Relaxed surfaces of Sc3GaC (Pm-3m)

Miller indices refer to the conventional cell with roughly a = 4.5 Å. A slab's termination, or an adsorbate's site, needn't be the most stable one. Unless it was free, the lattice is the bulk crystal's, which may come from another functional.

A (100) slab (3 C, 3 Ga and 9 Sc atoms), relaxed in r2SCAN with the first 5 atoms held:
15
Lattice="4.4665 0 0 0 4.4665 0 0 0 26.0664" pbc="T T F"
Ga 0 0 11.917
Sc 2.233 2.233 11.917
Sc 2.233 0 14.15
Sc 0 2.233 14.15
C 2.233 2.233 14.15
Sc 2.233 2.233 7.521
Ga 0 0 7.824
Sc 2.233 0 9.694
Sc 0 2.233 9.694
C 2.233 2.233 9.669
Ga 0 0 16.404
Sc 2.233 2.233 16.389
Sc 2.233 0 18.575
Sc 0 2.233 18.575
C 2.233 2.233 18.582

A (110) slab (5 C, 5 Ga and 15 Sc atoms), relaxed in r2SCAN:
25
Lattice="4.4665 0 0 0 6.3166 0 0 0 30.6916" pbc="T T F"
Sc 2.233 4.335 7.909
C 2.233 6.183 8.946
Sc 0 0.05 9.012
Ga 0 3.351 9.258
Sc 2.233 1.763 10.394
Sc 2.233 4.927 10.792
Ga 0 0.036 12.208
Sc 0 3.159 12.209
C 2.233 3.159 12.186
Sc 2.233 1.525 13.706
Sc 2.233 4.677 13.823
Sc 0 0.009 15.346
Ga 0 3.145 15.346
C 2.233 6.306 15.346
Sc 2.233 4.677 16.868
Sc 2.233 1.525 16.986
Ga 0 0.036 18.484
Sc 0 3.159 18.483
C 2.233 3.159 18.506
Sc 2.233 4.927 19.9
Sc 2.233 1.763 20.298
Ga 0 3.351 21.433
Sc 0 0.05 21.679
C 2.233 6.183 21.745
Sc 2.233 4.335 22.782

A (310) slab (16 C, 16 Ga and 48 Sc atoms), relaxed in r2SCAN:
80
Lattice="8.9331 0 0 0 14.1244 0 0 0 26.1996" pbc="T T F"
Sc 2.233 7.233 7.635
Sc 2.233 0.791 7.853
C 2.233 12.847 8.145
Sc 4.564 12.883 8.215
Sc 8.836 12.883 8.215
C 6.7 12.637 8.293
Ga 0.113 5.673 8.566
Ga 4.354 5.673 8.566
Sc 2.233 10.675 8.85
Sc 6.7 3.425 8.909
Sc 2.233 3.746 8.934
Sc 6.7 10.684 9.104
C 2.233 8.49 9.426
Ga 0.087 1.44 9.639
Ga 4.379 1.44 9.639
Sc 4.498 8.442 9.553
Sc 8.901 8.442 9.553
C 6.7 8.535 9.63
Sc 6.7 6.332 9.978
Sc 6.7 13.715 10.153
Sc 2.233 13.311 10.368
Sc 2.233 6.395 10.504
C 6.7 4.214 10.911
Sc -0.001 4.217 11.016
Sc 4.467 4.217 11.016
Ga 0.041 11.292 10.957
Ga 4.426 11.292 10.957
C 2.233 4.227 11.052
Sc 2.233 2.084 11.634
Sc 2.233 9.28 11.636
Sc 6.7 9.03 11.72
Sc 6.7 2.173 11.808
C 6.7 0.018 12.405
Ga 0.013 7.084 12.408
Ga 4.454 7.084 12.408
C 2.233 14.101 12.417
Sc 4.471 14.118 12.411
Sc 8.928 14.118 12.411
Sc 6.7 11.977 12.931
Sc 6.7 5.102 12.991
Sc 2.233 4.785 13.209
Sc 2.233 12.035 13.269
Ga 4.479 2.803 13.791
Ga 8.92 2.803 13.791
Sc 0.005 9.894 13.788
C 2.233 9.87 13.794
Sc 4.462 9.894 13.788
C 6.7 9.91 13.783
Sc 2.233 7.714 14.392
Sc 2.233 0.857 14.48
Sc 6.7 0.607 14.563
Sc 6.7 7.803 14.565
C 6.7 5.66 15.147
Sc 0.001 5.67 15.184
Sc 4.466 5.67 15.184
Ga 4.508 12.72 15.243
Ga 8.892 12.72 15.243
C 2.233 5.673 15.288
Sc 6.7 3.492 15.696
Sc 6.7 10.701 15.832
Sc 2.233 10.296 16.046
Sc 2.233 3.555 16.222
Sc 0.032 1.445 16.646
C 2.233 1.352 16.569
Sc 4.435 1.445 16.646
Ga 4.554 8.447 16.56
Ga 8.846 8.447 16.56
C 6.7 1.397 16.774
Sc 2.233 13.328 17.095
Sc 6.7 6.141 17.265
Sc 2.233 6.462 17.291
Sc 6.7 13.336 17.35
Ga 4.579 4.214 17.634
Ga 8.82 4.214 17.634
C 2.233 11.374 17.907
Sc 0.097 11.128 17.985
Sc 4.37 11.128 17.985
C 6.7 11.165 18.054
Sc 6.7 9.097 18.346
Sc 6.7 2.655 18.565

A (210) slab (6 C, 6 Ga and 18 Sc atoms), relaxed in r2SCAN with the first 10 atoms held:
30
Lattice="4.4665 0 0 0 9.9875 0 0 0 25.8862" pbc="T T F"
Sc 2.233 2.996 11.445
Ga 0 7.99 11.445
Sc 0 0.999 12.444
C 2.233 0.999 12.444
Sc 2.233 5.992 12.444
Ga 0 3.995 13.442
Sc 2.233 8.989 13.442
Sc 2.233 1.997 14.441
Sc 0 6.991 14.441
C 2.233 6.991 14.441
Sc 2.233 1.071 7.704
Ga 0 6.036 7.935
C 2.233 9.169 8.432
Sc 2.233 4.13 8.487
Sc 0 8.972 8.486
Sc 2.233 7.009 9.313
Ga 0 1.996 9.418
C 2.233 4.981 10.445
Sc 0 4.986 10.498
Sc 2.233 9.921 10.508
Sc 2.233 4.943 15.295
Ga 0 0.036 15.453
Sc 0 3.023 16.403
C 2.233 3.029 16.548
Sc 2.233 7.776 16.58
Ga 0 5.862 17.166
Sc 2.233 0.866 17.374
Sc 2.233 4.41 18.21
C 2.233 8.986 18.36
Sc 0 8.751 18.461
